Relaxed structures from a DFT study of interstitial H in amorphous In-Ga-Zn oxide (In:Ga:Zn = 2:1:3)

They can include metastable forms and reference structures, such as a clean host or a free molecule. Learned potentials proposed many of the starting structures, and made any amorphous part.

A periodic cell (Ga12HIn24O90Zn36, charge +1), relaxed in HSE06:
163
Lattice="12.6329 0 0 0 12.6329 0 0 0 12.6329" pbc="T T T"
Zn 8.509 9.407 0.065
In 6.413 12.003 0.087
Zn 11.014 7.069 0.357
In 1.828 8.41 0.402
Zn 11.476 9.868 0.392
O 3.445 2.128 0.507
Zn 4.234 5.693 0.468
Zn 1.473 1.772 0.569
Ga 0.671 5.068 0.571
O 8.423 11.251 0.611
Zn 10.867 0.521 0.713
O 1.621 10.778 0.671
O 12.121 1.951 0.859
O 2.239 6.096 0.879
O 5.459 7.098 0.896
O 5.628 10.27 1.068
O 12.487 8.347 1.191
O 6.264 1.059 1.317
Zn 3.585 10.812 1.28
O 11.203 11.416 1.577
O 9.322 3.883 1.669
O 5.131 4.204 1.654
In 7.947 2.242 1.854
O 8.037 8.744 1.934
In 8.226 6.719 1.95
O 9.455 0.855 2.105
O 2.948 8.948 2.09
Zn 0.552 11.646 2.138
O 0.064 4.433 2.22
O 10.357 6.451 2.164
Ga 9.274 11.604 2.198
Zn 3.777 2.839 2.339
O 1.409 0.803 2.418
Zn 4.588 7.982 2.361
Ga 6.724 9.863 2.525
Zn 0.287 2.421 2.849
Zn 2.275 5.742 2.85
Zn 11.767 7.674 2.898
Zn 5.706 0.144 3.144
In 10.757 4.491 3.104
O 7.322 11.503 3.111
O 3.954 11.641 3.05
Ga 5.482 5.114 3.262
O 7.244 5.641 3.331
O 4.175 6.411 3.396
O 2.84 4.051 3.514
Zn 1.609 8.947 3.534
O 4.575 1.654 3.64
O 0.989 7.062 3.632
O 5.532 9.107 3.742
O 0.81 10.652 3.77
O 7.915 2.35 3.911
In 2.797 0.607 4.048
O 11.377 2.463 4.047
O 9.847 11.573 3.958
In 9.739 1.242 4.242
O 11.068 8.732 4.236
O 1.526 2.233 4.746
In 4.026 10.376 4.713
In 11.611 10.671 4.738
O 5.644 4.303 4.926
O 9.692 4.715 4.882
In 7.759 4.171 5.053
Zn 3.852 7.056 5.174
O 2.78 8.731 5.231
In 7.936 11.5 5.189
Ga 2.698 3.672 5.35
O 12.235 5.17 5.262
O 6.072 12.562 5.346
Zn 5.684 2.065 5.374
H 12.535 4.264 5.38
Ga 0.919 6.441 5.361
O 8.001 9.47 5.424
Zn 6.365 8.618 5.541
Zn 9.681 8.615 5.514
O 2.575 5.673 5.777
O 3.147 12.018 5.757
O 12.24 12.376 5.904
O 9.159 0.334 6.002
In 0.065 1.729 6.048
O 3.961 2.579 6.145
O 5.345 7.221 6.363
O 5.08 9.94 6.521
O 7.204 2.61 6.648
O 10.798 10.074 6.633
In 10.569 5.076 6.748
Zn 5.576 5.303 6.656
O 0.552 7.578 6.698
O 10.054 7.147 6.822
Zn 1.455 11.878 6.817
O 11.611 3.133 6.99
O 7.541 5.444 6.959
Ga 2.033 8.658 6.976
In 5.114 11.92 7.137
O 1.857 3.794 7.293
Zn 11.531 8.415 7.416
Zn 10.895 11.902 7.38
Zn 8.155 0.954 7.548
O 1.435 1.015 7.631
O 1.34 10.171 7.559
Zn 8.377 7.077 7.814
Zn 2.756 5.511 7.896
In 3.205 2.187 7.976
O 4.588 4.669 8.245
O 3.089 7.722 8.166
In 5.093 8.396 8.204
O 6.977 12.056 8.164
In 7.477 3.82 8.348
O 9.545 4.014 8.338
Zn 0.304 3.859 8.409
Zn 10.574 2.329 8.484
O 4.597 0.644 8.599
O 9.891 0.564 8.552
O 7.158 8.389 8.57
O 11.845 5.444 8.791
O 12.197 11.915 9.011
O 11.941 8.496 9.316
Zn 0.444 10.147 9.308
O 7.576 1.981 9.398
O 5.019 10.178 9.39
Zn 0.692 0.878 9.457
Ga 6.224 0.671 9.629
In 7.281 10.338 9.564
O 12.193 2.504 9.668
O 9.257 6.915 9.724
Zn 10.154 5.196 9.811
O 2.097 5.648 9.778
O 9.343 10.343 9.84
O 2.642 2.368 9.923
Ga 5.097 5.202 9.927
O 6.933 4.998 10.019
In 0.215 6.693 10.117
O 5.061 7.046 10.075
Zn 10.196 8.653 10.206
Zn 3.093 7.486 10.295
O 2.071 10.895 10.272
In 10.494 11.991 10.267
In 7.389 6.987 10.654
Ga 3.79 10.441 10.728
Zn 2.46 4.045 10.843
O 7.002 12.053 10.791
O 5.37 1.599 11.034
Zn 8.641 2.041 10.993
O 1.399 8.033 11.08
In 3.426 0.966 11.251
O 9.942 3.859 11.259
O 7.139 8.913 11.389
O 1.306 0.64 11.506
O 10.21 1.028 11.538
O 4.362 4.517 11.499
O 11.95 10.96 11.501
In 11.749 2.802 11.645
Ga 1.056 11.462 11.704
O 3.703 8.923 11.792
O 12.093 5.837 12.002
O 4.185 11.774 12.009
O 1.086 3.616 12.155
O 10.182 8.601 12.201
Zn 5.504 8.655 12.4
O 7.59 2.999 12.473
In 5.448 2.885 12.598
Ga 8.821 4.422 12.613
O 8.245 6.137 12.555

A periodic cell (Ga12HIn24O90Zn36, charge +1), relaxed in r2SCAN:
163
Lattice="12.6329 0 0 0 12.6329 0 0 0 12.6329" pbc="T T T"
Ga 8.902 4.45 0.048
Zn 8.538 9.464 0.084
In 6.453 11.979 0.101
Zn 10.993 7.082 0.377
In 1.82 8.423 0.415
Zn 1.498 1.765 0.536
O 3.457 2.133 0.477
Ga 0.704 5.099 0.516
Zn 4.232 5.717 0.497
Zn 11.453 9.921 0.454
O 8.485 11.314 0.636
O 1.636 10.796 0.67
Zn 10.807 0.604 0.837
O 12.137 1.968 0.862
O 2.261 6.125 0.856
O 5.517 7.086 0.938
O 5.629 10.257 1.072
O 12.464 8.378 1.208
O 6.233 1.077 1.257
Zn 3.59 10.816 1.29
O 11.214 11.489 1.637
O 5.118 4.219 1.669
In 7.9 2.261 1.833
O 9.374 3.887 1.752
O 8.055 8.778 1.942
In 8.177 6.741 1.954
O 2.961 8.974 2.096
Zn 0.559 11.682 2.138
O 0.162 4.469 2.186
O 10.34 6.479 2.213
O 9.404 0.891 2.316
Zn 3.751 2.827 2.321
Ga 9.265 11.622 2.293
O 1.444 0.825 2.386
Zn 4.571 7.976 2.372
Ga 6.714 9.861 2.544
Zn 0.357 2.481 2.738
Zn 2.188 5.665 2.85
Zn 11.783 7.69 2.912
Zn 5.708 0.146 3.134
O 7.275 11.527 3.094
O 3.961 11.628 3.058
In 10.895 4.594 3.22
Ga 5.412 5.138 3.278
O 7.185 5.728 3.408
O 4.085 6.41 3.381
O 2.808 3.995 3.531
Zn 1.603 8.947 3.535
O 4.57 1.645 3.603
O 1.019 7.069 3.595
O 5.537 9.076 3.754
O 0.839 10.672 3.765
O 11.438 2.39 3.919
O 7.504 2.462 3.863
O 9.743 11.115 3.97
In 2.805 0.591 4.051
In 9.477 1.816 4.359
O 11.258 8.579 4.44
In 4.025 10.346 4.723
In 11.619 10.625 4.741
O 1.548 2.142 4.826
O 9.617 4.066 4.933
O 5.501 4.397 4.977
O 11.958 5.275 5.025
In 7.61 4.314 5.084
Zn 3.717 6.982 5.175
O 2.757 8.72 5.231
In 7.989 11.485 5.169
Zn 5.732 2.046 5.279
Ga 0.705 6.39 5.295
O 6.112 12.564 5.338
Ga 2.662 3.606 5.389
Zn 9.669 8.627 5.47
O 7.973 9.426 5.528
Zn 6.34 8.568 5.552
In 12.407 1.728 5.721
O 2.418 5.614 5.795
O 3.181 12.011 5.783
O 9.176 0.458 5.856
O 12.246 12.322 5.894
O 4.002 2.512 6.135
O 5.234 7.224 6.36
O 5.094 9.941 6.539
O 7.176 2.614 6.663
In 10.646 4.982 6.654
Zn 5.499 5.351 6.71
O 0.536 7.499 6.731
O 10.783 10.056 6.677
Zn 1.446 11.893 6.704
O 10.022 7.063 6.753
O 11.653 3.078 7.009
O 7.475 5.491 6.966
Ga 1.978 8.641 6.955
In 5.129 11.953 7.117
H 1.698 1.86 7.334
O 1.981 3.67 7.388
Zn 11.497 8.349 7.371
Zn 10.999 11.836 7.446
Zn 8.196 0.949 7.493
O 1.331 10.196 7.513
O 1.27 1.025 7.592
Zn 8.409 7.111 7.794
Zn 2.607 5.59 7.856
O 7.028 12.062 8.145
In 3.759 2.561 8.154
O 3.044 7.718 8.168
In 5.066 8.422 8.201
O 9.577 4.011 8.312
O 4.621 4.577 8.319
Zn 0.346 3.795 8.389
In 7.51 3.84 8.351
O 9.916 0.516 8.504
Zn 10.581 2.295 8.471
O 4.688 0.699 8.609
O 7.159 8.347 8.613
O 11.904 5.396 8.772
O 12.254 11.931 9.062
O 11.957 8.505 9.275
Zn 0.475 10.139 9.276
O 7.662 1.994 9.395
O 5.039 10.202 9.396
Zn 0.745 0.915 9.498
Ga 6.314 0.686 9.633
In 7.307 10.344 9.554
O 12.186 2.488 9.671
O 9.332 6.933 9.71
Zn 10.194 5.195 9.771
O 2.12 5.649 9.769
O 2.652 2.356 9.879
O 9.37 10.352 9.859
O 6.963 5.035 10.03
Ga 5.128 5.235 9.99
In 0.21 6.7 10.095
O 5.032 7.067 10.059
Zn 10.251 8.68 10.221
Zn 3.084 7.49 10.309
O 2.089 10.882 10.268
In 10.506 12.02 10.309
In 7.459 7.028 10.64
Ga 3.81 10.43 10.743
Zn 2.467 4.04 10.824
O 7.052 12.07 10.799
O 5.387 1.712 10.94
Zn 8.675 2.11 11.01
O 1.391 8.047 11.077
In 3.473 0.957 11.218
O 9.952 3.89 11.259
O 7.16 8.944 11.416
O 1.338 0.641 11.489
O 4.352 4.536 11.522
O 11.94 10.969 11.541
O 10.2 1.057 11.604
In 11.749 2.814 11.647
Ga 1.055 11.459 11.693
O 3.722 8.912 11.812
O 12.078 5.86 12.001
O 4.23 11.781 12.001
O 1.103 3.618 12.126
O 10.194 8.632 12.216
Zn 5.526 8.64 12.42
O 7.617 3.062 12.482
In 5.459 2.894 12.601
O 8.315 6.167 12.566

A periodic cell (Ga12HIn24O90Zn36, charge +1), relaxed in HSE06:
163
Lattice="12.6329 0 0 0 12.6329 0 0 0 12.6329" pbc="T T T"
In 5.439 2.906 0.002
Ga 8.905 4.457 0.047
Zn 8.52 9.51 0.063
In 6.43 12.022 0.084
Zn 10.999 7.132 0.372
In 1.805 8.429 0.414
Zn 11.453 9.95 0.442
Zn 1.518 1.752 0.493
O 3.451 2.138 0.516
Ga 0.662 5.127 0.482
Zn 4.221 5.726 0.513
O 12.139 1.877 0.749
O 1.62 10.84 0.688
O 8.463 11.35 0.653
Zn 10.749 0.557 0.757
O 2.234 6.102 0.869
O 5.497 7.098 0.97
O 5.629 10.289 1.066
O 12.463 8.406 1.209
O 6.232 1.077 1.296
Zn 3.583 10.821 1.297
O 11.194 11.501 1.638
O 9.373 3.894 1.743
O 5.072 4.211 1.705
In 7.896 2.269 1.816
In 8.177 6.793 1.913
O 8.038 8.81 1.925
O 0.033 4.485 2.106
O 2.932 8.975 2.085
O 10.318 6.524 2.203
Zn 0.54 11.721 2.155
O 9.391 0.909 2.301
Ga 9.257 11.639 2.308
Zn 3.709 2.85 2.395
Zn 4.532 7.974 2.398
O 1.382 0.905 2.47
Zn 0.197 2.521 2.527
Ga 6.701 9.885 2.535
Zn 2.172 5.627 2.867
Zn 11.781 7.713 2.917
O 7.272 11.53 3.12
O 3.943 11.629 3.074
Zn 5.688 0.163 3.151
In 10.837 4.66 3.206
Ga 5.474 5.191 3.244
O 7.233 5.761 3.37
O 4.058 6.364 3.367
Zn 1.593 8.955 3.548
O 2.541 3.873 3.57
O 1.006 7.064 3.593
O 4.526 1.643 3.656
O 5.531 9.081 3.744
O 11.387 2.409 3.827
O 7.491 2.507 3.829
O 0.819 10.692 3.774
O 9.765 11.159 3.983
In 2.778 0.576 4.084
In 9.419 1.843 4.331
O 11.253 8.624 4.426
In 4.042 10.341 4.734
In 11.629 10.655 4.768
O 9.611 4.076 4.917
O 5.536 4.452 4.931
O 11.943 5.277 5.013
In 7.612 4.338 5.081
Zn 3.732 6.965 5.174
O 2.771 8.715 5.222
In 8 11.497 5.167
O 1.665 1.951 5.259
Zn 5.728 2.063 5.307
Ga 0.714 6.368 5.289
O 6.138 12.586 5.368
In 12.32 1.759 5.544
Ga 2.632 3.607 5.465
Zn 9.676 8.642 5.473
O 7.979 9.447 5.519
Zn 6.344 8.583 5.555
O 9.189 0.487 5.821
O 2.418 5.615 5.771
O 3.224 11.976 5.787
O 12.321 12.383 5.956
O 4.093 2.692 6.197
O 5.25 7.212 6.356
O 5.108 9.94 6.545
O 7.23 2.63 6.633
In 10.65 4.977 6.641
Zn 5.477 5.31 6.718
O 10.025 7.058 6.747
O 0.538 7.488 6.709
O 10.809 10.072 6.671
Zn 1.509 11.855 6.764
Ga 1.989 8.604 6.944
O 11.668 3.039 6.954
O 7.471 5.477 6.96
H 1.647 1.491 7.086
In 5.151 11.946 7.132
O 1.972 3.753 7.431
Zn 11.512 8.344 7.359
Zn 11.025 11.849 7.44
Zn 8.191 0.934 7.473
O 1.318 10.142 7.507
O 1.849 0.885 7.821
Zn 8.408 7.088 7.795
Zn 2.679 5.575 7.912
In 3.597 2.442 8.137
O 7.047 12.039 8.142
O 3.061 7.702 8.161
In 5.073 8.404 8.197
In 7.529 3.828 8.328
O 9.598 4.004 8.288
O 4.58 4.595 8.33
Zn 10.597 2.278 8.425
Zn 0.329 3.788 8.361
O 9.917 0.509 8.48
O 4.738 0.695 8.63
O 7.157 8.35 8.597
O 11.911 5.39 8.787
O 12.26 11.924 9.053
O 11.946 8.491 9.275
Zn 0.483 10.117 9.276
O 7.651 1.994 9.385
O 5.03 10.172 9.396
Zn 0.776 0.868 9.479
In 7.305 10.323 9.543
Ga 6.334 0.666 9.646
O 12.215 2.435 9.625
O 9.31 6.926 9.709
Zn 10.194 5.197 9.761
O 2.131 5.693 9.832
O 9.365 10.353 9.851
O 2.793 2.434 9.998
O 6.973 5.025 9.992
Ga 5.137 5.221 9.975
In 0.223 6.711 10.091
O 5.062 7.056 10.066
Zn 10.235 8.674 10.217
Zn 3.095 7.493 10.33
O 2.078 10.844 10.281
In 10.5 12.014 10.274
In 7.437 7.018 10.622
Ga 3.806 10.416 10.74
O 7.048 12.017 10.792
Zn 2.491 4.091 10.88
Zn 8.644 2.135 11.01
O 5.482 1.587 11.087
O 1.381 8.067 11.089
In 3.522 0.959 11.246
O 9.963 3.888 11.264
O 7.157 8.92 11.41
O 1.392 0.632 11.452
O 10.173 1.054 11.545
In 11.748 2.789 11.582
O 4.407 4.552 11.55
O 11.935 11.035 11.551
Ga 1.064 11.465 11.693
O 3.724 8.9 11.814
O 12.063 5.915 11.974
O 4.209 11.761 11.998
O 1.055 3.635 12.113
O 10.183 8.671 12.214
Zn 5.53 8.648 12.438
O 7.604 3.082 12.495
O 8.296 6.16 12.556

A periodic cell (Ga12HIn24O90Zn36, charge +1), relaxed in r2SCAN:
163
Lattice="12.6329 0 0 0 12.6329 0 0 0 12.6329" pbc="T T T"
Ga 8.935 4.441 0.044
Zn 8.546 9.463 0.075
In 6.484 11.976 0.114
O 3.465 2.151 0.446
Zn 10.976 7.1 0.385
In 1.808 8.439 0.385
Zn 1.505 1.776 0.538
Ga 0.679 5.091 0.546
Zn 4.297 5.75 0.517
Zn 11.461 9.931 0.457
O 8.516 11.319 0.633
O 1.641 10.825 0.654
Zn 10.832 0.571 0.821
O 12.164 1.938 0.843
O 2.273 6.121 0.803
O 5.571 7.121 0.946
O 5.646 10.259 1.075
O 6.256 1.089 1.244
O 12.47 8.392 1.205
Zn 3.593 10.829 1.289
O 5.169 4.223 1.642
O 9.412 3.869 1.741
O 11.229 11.474 1.673
In 7.944 2.248 1.846
In 8.169 6.742 1.936
O 8.08 8.785 1.94
O 2.956 8.98 2.068
Zn 0.575 11.684 2.143
O 0.162 4.437 2.201
O 10.339 6.473 2.21
O 9.454 0.888 2.319
Zn 3.806 2.808 2.282
Ga 9.294 11.624 2.303
O 1.478 0.817 2.372
Zn 4.587 8.017 2.357
Ga 6.737 9.863 2.546
Zn 0.372 2.448 2.799
Zn 2.235 5.714 2.811
Zn 11.78 7.683 2.907
Zn 5.73 0.147 3.135
O 7.29 11.537 3.086
O 3.975 11.633 3.054
In 10.903 4.575 3.227
Ga 5.423 5.135 3.262
O 4.122 6.437 3.344
O 2.892 4.037 3.43
O 7.204 5.702 3.387
Zn 1.599 8.945 3.521
O 4.603 1.646 3.594
O 1.02 7.065 3.565
O 5.545 9.095 3.749
O 0.864 10.683 3.772
O 7.567 2.407 3.879
In 2.83 0.6 4.048
O 11.507 2.352 4.026
O 9.755 11.146 3.993
In 9.559 1.768 4.403
O 11.269 8.61 4.413
O 1.594 2.223 4.737
In 4.026 10.352 4.721
In 11.643 10.654 4.746
O 9.624 4.053 4.924
O 5.508 4.388 4.952
O 11.951 5.28 5.022
In 7.615 4.28 5.062
Zn 3.747 6.986 5.15
O 2.766 8.712 5.207
In 7.978 11.488 5.169
Zn 5.732 2.03 5.306
Ga 2.728 3.689 5.28
Ga 0.724 6.364 5.269
Zn 9.678 8.641 5.442
O 6.092 12.546 5.357
Zn 6.349 8.56 5.544
O 7.972 9.426 5.492
O 2.445 5.606 5.698
O 3.179 12.018 5.785
O 9.183 0.417 5.911
In 12.617 1.745 5.871
O 12.275 12.338 5.953
O 3.988 2.568 6.088
O 5.257 7.209 6.335
O 5.086 9.924 6.537
O 7.186 2.598 6.645
In 10.619 4.977 6.633
O 10.765 10.04 6.648
Zn 5.485 5.316 6.706
O 10.01 7.059 6.733
O 0.536 7.482 6.697
Zn 1.465 11.86 6.795
O 7.478 5.473 6.939
Ga 1.991 8.596 6.932
O 11.624 3.069 7.021
In 5.088 11.925 7.14
Zn 11.495 8.331 7.34
O 1.912 3.8 7.4
Zn 10.897 11.83 7.398
Zn 8.173 0.954 7.512
O 1.377 10.14 7.55
O 1.45 0.991 7.661
Zn 8.389 7.104 7.771
In 3.208 2.175 7.915
Zn 2.709 5.541 7.916
O 3.057 7.669 8.146
In 5.067 8.393 8.182
O 6.963 12.101 8.169
In 7.481 3.829 8.329
O 9.56 4.003 8.312
O 4.555 4.643 8.282
Zn 0.292 3.834 8.367
O 9.906 0.527 8.544
Zn 10.564 2.304 8.477
O 7.151 8.362 8.587
O 4.538 0.648 8.65
O 11.88 5.398 8.827
O 12.119 11.717 9.029
Zn 0.513 0.655 9.313
O 11.906 8.461 9.255
Zn 0.504 10.014 9.304
O 7.622 1.991 9.39
O 5.01 10.188 9.381
Ga 6.244 0.706 9.616
In 7.253 10.345 9.565
O 12.282 2.412 9.66
O 9.285 6.927 9.695
Zn 10.156 5.203 9.771
Ga 5.128 5.237 9.921
O 2.135 5.737 9.855
O 9.311 10.33 9.86
H 1.724 2.416 10.025
O 2.687 2.561 9.986
O 6.961 5.017 10.009
In 0.2 6.711 10.128
O 5.066 7.079 10.068
Zn 10.203 8.656 10.192
Zn 3.078 7.525 10.3
O 2.067 10.901 10.262
In 10.43 11.982 10.331
In 7.415 7.022 10.63
Ga 3.787 10.429 10.731
O 7.008 12.09 10.794
O 5.343 1.734 10.922
Zn 8.664 2.102 10.989
Zn 2.559 4.279 11.036
O 1.344 8.168 11.027
O 9.981 3.876 11.247
In 3.489 0.928 11.25
O 1.372 0.681 11.403
O 7.159 8.95 11.411
O 4.441 4.587 11.537
O 10.191 1.055 11.596
In 11.757 2.77 11.625
O 11.913 11.09 11.613
Ga 1.048 11.503 11.689
O 3.716 8.896 11.789
O 12.087 5.886 12.03
O 4.23 11.751 12.012
O 1.102 3.631 12.121
O 10.209 8.65 12.195
Zn 5.524 8.662 12.409
O 7.651 3.051 12.48
In 5.506 2.908 12.582
O 8.333 6.155 12.551

A periodic cell (Ga12HIn24O90Zn36, charge +1), relaxed in HSE06:
163
Lattice="12.6329 0 0 0 12.6329 0 0 0 12.6329" pbc="T T T"
Ga 8.932 4.442 0.05
Zn 8.537 9.46 0.076
In 6.487 11.981 0.116
Zn 11.009 7.124 0.385
In 1.803 8.439 0.388
Zn 11.466 9.944 0.446
Zn 1.507 1.771 0.527
O 3.472 2.162 0.456
Ga 0.671 5.078 0.548
Zn 4.287 5.739 0.512
O 8.5 11.314 0.647
O 1.632 10.833 0.656
Zn 10.818 0.546 0.775
O 12.157 1.911 0.805
O 2.26 6.098 0.817
O 5.526 7.129 0.944
O 5.647 10.272 1.066
O 6.265 1.089 1.241
O 12.476 8.407 1.21
Zn 3.588 10.822 1.287
O 5.17 4.222 1.649
O 9.408 3.872 1.742
O 11.215 11.477 1.669
In 7.948 2.25 1.841
In 8.207 6.753 1.94
O 8.057 8.778 1.936
O 2.939 8.973 2.06
Zn 0.567 11.682 2.15
O 0.104 4.408 2.176
O 10.348 6.479 2.205
O 9.45 0.894 2.299
Zn 3.813 2.829 2.307
Ga 9.298 11.633 2.3
O 1.46 0.833 2.379
Zn 4.572 8.018 2.371
Ga 6.729 9.871 2.537
Zn 0.294 2.422 2.752
Zn 2.253 5.722 2.819
Zn 11.786 7.686 2.916
Zn 5.718 0.149 3.139
O 7.282 11.536 3.09
O 3.96 11.629 3.059
In 10.888 4.595 3.221
Ga 5.466 5.162 3.245
O 2.83 4.019 3.437
O 7.239 5.71 3.371
O 4.136 6.427 3.358
Zn 1.602 8.947 3.529
O 4.587 1.641 3.609
O 1.019 7.061 3.576
O 5.536 9.114 3.743
O 0.832 10.674 3.774
O 7.586 2.414 3.863
In 2.819 0.598 4.038
O 11.499 2.323 4.044
O 9.757 11.173 3.99
In 9.553 1.757 4.382
O 11.232 8.626 4.395
In 4.026 10.363 4.729
O 1.622 2.181 4.806
In 11.626 10.648 4.75
O 9.627 4.059 4.905
O 5.538 4.403 4.927
O 11.938 5.293 5.016
In 7.624 4.268 5.057
Zn 3.749 6.981 5.163
O 2.778 8.719 5.207
In 7.978 11.492 5.152
Zn 5.722 2.037 5.321
Ga 2.723 3.68 5.287
Ga 0.728 6.352 5.273
O 6.101 12.551 5.366
Zn 6.338 8.591 5.541
Zn 9.672 8.639 5.471
O 7.97 9.447 5.494
O 2.44 5.597 5.702
O 3.183 12.024 5.769
O 9.159 0.427 5.885
In 12.604 1.735 5.861
O 12.27 12.336 5.951
O 4.014 2.629 6.123
O 5.266 7.221 6.339
O 5.074 9.94 6.541
O 7.199 2.612 6.64
In 10.609 4.964 6.612
Zn 5.507 5.322 6.692
O 10.014 7.044 6.745
O 0.551 7.487 6.684
O 10.781 10.024 6.651
Zn 1.471 11.857 6.777
O 7.494 5.459 6.93
Ga 2.003 8.595 6.931
O 11.635 3.072 7.009
In 5.111 11.928 7.136
O 1.92 3.795 7.422
Zn 11.508 8.308 7.35
Zn 10.916 11.817 7.4
Zn 8.171 0.943 7.504
O 1.382 10.136 7.538
O 1.455 0.97 7.676
Zn 8.388 7.087 7.787
In 3.19 2.149 7.901
Zn 2.731 5.526 7.933
O 3.072 7.685 8.148
In 5.076 8.394 8.188
O 6.965 12.094 8.181
In 7.499 3.828 8.321
O 9.572 4.006 8.302
O 4.577 4.687 8.281
Zn 0.289 3.831 8.369
O 9.913 0.527 8.523
Zn 10.581 2.302 8.468
O 4.561 0.66 8.617
O 7.15 8.375 8.578
O 11.897 5.396 8.861
O 12.112 11.715 9.04
Zn 0.523 0.644 9.323
O 11.914 8.45 9.27
Zn 0.504 10.015 9.284
O 7.614 1.995 9.386
O 5.009 10.176 9.389
Ga 6.242 0.703 9.614
In 7.247 10.34 9.572
O 12.279 2.398 9.664
O 9.276 6.928 9.707
Zn 10.162 5.205 9.765
Ga 5.144 5.247 9.923
O 2.148 5.74 9.865
O 9.3 10.34 9.873
H 1.748 2.395 10.035
O 2.704 2.542 9.983
O 6.974 5.025 9.989
In 0.216 6.704 10.143
O 5.087 7.083 10.083
Zn 10.202 8.664 10.195
Zn 3.087 7.527 10.302
O 2.054 10.881 10.269
In 10.425 11.986 10.313
In 7.419 7.016 10.639
Ga 3.781 10.434 10.728
O 6.979 12.075 10.796
O 5.353 1.718 10.94
Zn 8.646 2.116 10.992
Zn 2.565 4.264 11.027
O 1.351 8.143 11.05
In 3.503 0.938 11.281
O 9.984 3.88 11.261
O 1.401 0.673 11.399
O 7.159 8.933 11.41
O 4.453 4.58 11.53
O 10.172 1.051 11.566
In 11.75 2.767 11.613
O 11.906 11.142 11.627
Ga 1.051 11.503 11.689
O 3.709 8.908 11.785
O 12.097 5.895 12.035
O 4.215 11.753 12.006
O 1.091 3.629 12.11
O 10.21 8.661 12.2
Zn 5.516 8.66 12.404
O 7.643 3.058 12.491
In 5.504 2.909 12.586
O 8.314 6.146 12.566

A periodic cell (Ga12HIn24O90Zn36, charge -1), relaxed in r2SCAN:
163
Lattice="12.6329 0 0 0 12.6329 0 0 0 12.6329" pbc="T T T"
In 5.455 2.893 0.001
Zn 8.523 9.509 0.059
In 6.447 12.046 0.122
Ga 0.733 5.368 0.287
In 1.844 8.52 0.316
Zn 11.003 7.118 0.363
O 3.421 2.189 0.528
Zn 4.293 5.764 0.455
Zn 11.433 9.92 0.483
O 2.363 6.301 0.643
O 8.492 11.359 0.624
Zn 1.456 1.926 0.691
O 1.658 10.83 0.681
Zn 10.846 0.637 0.859
O 12.117 2.061 0.938
O 5.593 7.121 0.961
O 12.508 8.4 1.135
O 5.645 10.282 1.061
O 6.262 1.131 1.307
Zn 3.615 10.867 1.324
O 11.22 11.502 1.638
O 9.318 4.013 1.676
O 5.117 4.242 1.667
In 7.965 2.317 1.849
In 8.089 6.763 1.856
O 8.04 8.805 1.897
O 0.124 5.312 1.98
O 2.971 9.026 2.064
Zn 0.556 11.667 2.145
O 10.25 6.629 2.164
O 9.446 0.928 2.288
Ga 9.269 11.661 2.292
O 1.473 0.78 2.405
Zn 3.714 2.89 2.379
Zn 4.535 7.982 2.356
Ga 6.719 9.878 2.536
Zn 2.021 5.702 2.745
Zn 11.897 7.693 2.872
In 10.945 4.779 3.03
Zn 0.105 1.968 3.14
O 7.278 11.546 3.078
O 3.995 11.652 3.094
Zn 5.744 0.206 3.182
H 11.736 3.213 3.294
Ga 5.444 5.166 3.267
O 4.074 6.39 3.331
O 7.22 5.731 3.388
O 2.653 4.037 3.487
O 4.555 1.678 3.629
Zn 1.659 9.065 3.565
O 1.115 7.213 3.659
O 5.542 9.067 3.729
O 0.874 10.766 3.801
O 7.609 2.388 3.882
O 9.722 11.109 3.959
In 2.82 0.572 4.115
O 11.332 8.698 4.339
O 11.534 1.027 4.351
In 9.608 1.704 4.449
O 1.497 2.106 4.84
In 4.125 10.37 4.757
In 11.622 10.776 4.763
O 9.725 3.939 4.858
O 5.566 4.341 4.92
In 7.695 4.247 5.031
O 11.95 5.395 4.973
Zn 3.701 6.984 5.12
In 7.963 11.423 5.17
Zn 5.67 2.109 5.327
Ga 0.722 6.46 5.304
Zn 9.722 8.615 5.324
O 2.817 8.771 5.272
O 6.065 12.493 5.328
Ga 2.547 3.661 5.356
O 7.981 9.339 5.384
Zn 6.374 8.461 5.499
O 2.407 5.651 5.753
O 9.082 0.355 5.934
O 3.233 11.983 5.852
In 0.036 1.404 6.123
O 3.922 2.604 6.102
O 5.247 7.164 6.301
O 12.479 11.98 6.28
O 7.167 2.583 6.638
In 10.695 4.919 6.584
O 5.194 9.896 6.554
O 10.656 10.002 6.645
Zn 5.494 5.27 6.669
O 10.019 7.024 6.653
O 0.539 7.58 6.74
O 7.495 5.45 6.891
O 11.656 2.968 6.964
Ga 2.051 8.599 6.992
Zn 1.659 11.762 7.063
In 5.144 11.912 7.155
Zn 11.435 8.34 7.32
O 1.89 3.797 7.365
Zn 8.196 0.885 7.553
Zn 10.995 11.658 7.585
O 1.535 0.963 7.736
Zn 8.427 7.079 7.72
Zn 2.718 5.53 7.893
O 1.692 10.082 7.879
In 3.269 2.23 7.998
O 3.125 7.591 8.139
In 5.1 8.384 8.167
O 7.009 12.033 8.184
In 7.509 3.807 8.3
O 9.588 3.982 8.267
O 4.561 4.615 8.267
Zn 0.293 3.76 8.371
Zn 10.561 2.261 8.452
O 9.947 0.464 8.56
O 4.651 0.675 8.608
O 7.18 8.329 8.575
O 11.903 5.407 8.676
O 11.869 8.52 9.219
O 12.268 11.816 9.169
O 7.639 1.964 9.389
O 5.03 10.177 9.4
Zn 0.716 0.841 9.5
Zn 0.576 10.021 9.493
In 7.29 10.341 9.572
Ga 6.248 0.696 9.658
O 12.175 2.451 9.663
Zn 10.224 5.194 9.722
O 9.306 6.909 9.656
O 2.133 5.723 9.849
Ga 5.125 5.19 9.923
In 0.239 6.789 9.941
O 9.356 10.351 9.871
O 2.672 2.4 9.96
O 6.966 4.992 9.961
O 5.094 7.042 10.075
Zn 10.198 8.647 10.212
Zn 3.114 7.516 10.284
O 2.159 11.136 10.36
In 10.511 11.991 10.378
In 7.41 7.023 10.561
Zn 2.497 4.077 10.845
Ga 3.831 10.495 10.762
O 7.028 12.07 10.809
O 1.379 8.303 10.876
O 5.364 1.623 11.043
Zn 8.684 2.081 10.992
O 9.983 3.891 11.222
In 3.396 0.977 11.301
O 7.16 8.949 11.383
O 4.407 4.539 11.514
O 1.234 0.771 11.598
O 10.218 1.062 11.624
O 11.964 10.967 11.6
In 11.789 2.794 11.652
O 12.058 6.046 11.778
O 3.744 8.923 11.771
Ga 1.036 11.581 11.766
O 1.07 3.737 12.136
O 4.24 11.812 12.075
O 10.173 8.663 12.201
O 7.62 3.039 12.445
Zn 5.547 8.673 12.426
O 8.234 6.172 12.468
Ga 8.859 4.469 12.579
